Relaxed point defects in BaPd3S4 (Pm-3n)

Each is one defect in a periodic cell, named by the atoms that it adds and removes. Nearby atoms may have rearranged, and its site needn't be the most stable one. Unless it was free, the lattice is the bulk crystal's, which may come from another functional.

One Pd vacancy (Ba6Pd17S24), relaxed in r2SCAN+rVV10:
47
Lattice="6.8284 0 -6.8284 0 -6.8284 6.8284 -13.6568 -13.6568 6.8284" pbc="T T T"
S 5.136 -1.731 -5.138
Ba 3.435 -3.42 -3.405
S -1.728 -8.511 -1.719
S 5.12 -5.152 -1.7
S 1.694 -5.124 -1.71
S 1.685 -1.72 -1.741
Pd -3.415 -11.817 -0.066
Ba -6.798 -13.657 0.025
Pd -3.428 -8.627 0.028
Pd 3.431 -8.525 0.005
Ba -0.021 -6.838 0.006
Pd 3.419 -5.15 -0.019
S -5.121 -11.782 1.539
Pd 0.027 -3.483 1.602
S -1.701 -11.919 1.683
Pd -0.005 -10.224 1.736
S -5.129 -8.51 1.705
S -1.706 -8.543 1.738
S 1.72 -8.533 1.71
S -1.707 -5.155 1.741
S 1.734 -5.153 1.685
Pd -8.537 -13.646 3.38
Pd -1.705 -13.623 3.403
Ba -3.445 -10.268 3.415
Pd -5.133 -6.811 3.425
Pd -1.707 -6.85 3.436
Pd 1.719 -6.839 3.397
S -8.514 -15.352 5.096
S -8.514 -11.913 5.073
S -1.722 -11.933 5.145
Pd -0.016 -10.248 5.11
S -5.099 -8.502 5.134
S -1.707 -8.544 5.13
Pd -6.815 -17.099 5.213
S -5.121 -15.485 5.242
Pd -6.807 -10.181 5.196
S -5.116 -11.789 5.272
Pd -10.264 -15.439 6.766
Ba -6.815 -13.628 6.781
Pd -3.441 -11.845 6.897
Pd -6.828 -17.005 8.403
S -11.955 -15.514 8.374
S -8.541 -18.754 8.504
S -8.557 -15.316 8.499
S -5.149 -11.928 8.567
Ba -10.256 -17.023 10.214
S -11.942 -18.776 11.924
